Relaxed structures: P3121 Se(10-10) on Pmn21 Cu2CdGeS4(110)

6 cells of Se(10-10) on 2 of Cu2CdGeS4(110), with [0001] along [1-10]; the film is strained by −0.1% and −2.9% in the plane and +2.2% along its normal. The learned potential PET-MAD placed the film on the substrate, for up to three pairs of terminations. DFT then relaxed up to 6 Å on each side of the interface, with the rest of the substrate held and the rest of the film rigid, and the same atoms of each slab alone.

The strained slab of P3121 Se(10-10) alone (Se108), relaxed in r2SCAN+rVV10:
108
Lattice="0 10.0559 0 -12.5565 0 0 0 0 34.56" pbc="T T F"
Se -9.842 2.776 6.822
Se -5.658 2.78 6.821
Se -1.472 2.778 6.818
Se -9.842 7.806 6.823
Se -5.658 7.809 6.822
Se -1.473 7.806 6.82
Se -11.264 4.48 7.653
Se -7.08 4.485 7.653
Se -2.894 4.482 7.652
Se -11.265 9.511 7.652
Se -7.08 9.515 7.652
Se -2.893 9.512 7.652
Se -9.826 1.149 8.541
Se -5.64 1.154 8.54
Se -1.453 1.152 8.537
Se -9.827 6.177 8.541
Se -5.64 6.181 8.539
Se -1.454 6.178 8.537
Se -11.916 2.931 10.702
Se -7.731 2.931 10.702
Se -3.544 2.931 10.702
Se -11.916 7.959 10.702
Se -7.73 7.959 10.702
Se -3.544 7.959 10.701
Se -9.18 4.622 11.57
Se -4.994 4.622 11.569
Se -0.808 4.622 11.57
Se -9.179 9.65 11.57
Se -4.993 9.649 11.57
Se -0.809 9.651 11.569
Se -11.902 1.289 12.426
Se -7.716 1.289 12.426
Se -3.531 1.289 12.426
Se -11.902 6.317 12.426
Se -7.716 6.317 12.426
Se -3.531 6.317 12.426
Se -9.804 2.944 14.507
Se -5.618 2.944 14.507
Se -1.433 2.944 14.507
Se -9.804 7.972 14.507
Se -5.618 7.972 14.507
Se -1.433 7.972 14.507
Se -11.228 4.632 15.372
Se -7.043 4.632 15.372
Se -2.857 4.632 15.372
Se -11.228 9.66 15.372
Se -7.043 9.66 15.372
Se -2.857 9.66 15.372
Se -9.809 1.289 16.243
Se -5.624 1.289 16.243
Se -1.438 1.289 16.243
Se -9.809 6.317 16.243
Se -5.624 6.317 16.243
Se -1.438 6.317 16.243
Se -11.897 2.944 18.324
Se -7.711 2.944 18.324
Se -3.526 2.944 18.324
Se -11.897 7.972 18.324
Se -7.711 7.972 18.324
Se -3.526 7.972 18.324
Se -9.136 4.632 19.189
Se -4.95 4.632 19.189
Se -0.764 4.632 19.189
Se -9.136 9.66 19.189
Se -4.95 9.66 19.189
Se -0.764 9.66 19.189
Se -11.902 1.289 20.061
Se -7.716 1.289 20.061
Se -3.531 1.289 20.061
Se -11.902 6.317 20.061
Se -7.716 6.317 20.061
Se -3.531 6.317 20.061
Se -9.804 2.944 22.141
Se -5.618 2.944 22.141
Se -1.433 2.944 22.141
Se -9.804 7.972 22.141
Se -5.618 7.972 22.141
Se -1.433 7.972 22.141
Se -11.228 4.632 23.007
Se -7.043 4.632 23.007
Se -2.857 4.632 23.007
Se -11.228 9.66 23.007
Se -7.043 9.66 23.007
Se -2.857 9.66 23.007
Se -9.799 1.297 23.86
Se -5.614 1.297 23.86
Se -1.428 1.297 23.86
Se -9.799 6.325 23.86
Se -5.614 6.325 23.86
Se -1.428 6.325 23.86
Se -11.894 3.093 26.068
Se -7.708 3.093 26.068
Se -3.523 3.093 26.068
Se -11.894 8.121 26.068
Se -7.708 8.121 26.068
Se -3.523 8.121 26.068
Se -9.133 4.766 26.993
Se -4.947 4.766 26.993
Se -0.762 4.766 26.993
Se -9.133 9.794 26.993
Se -4.947 9.794 26.993
Se -0.762 9.794 26.993
Se -11.905 1.443 27.78
Se -7.719 1.443 27.78
Se -3.534 1.443 27.78
Se -11.905 6.471 27.78
Se -7.719 6.471 27.78
Se -3.534 6.471 27.78
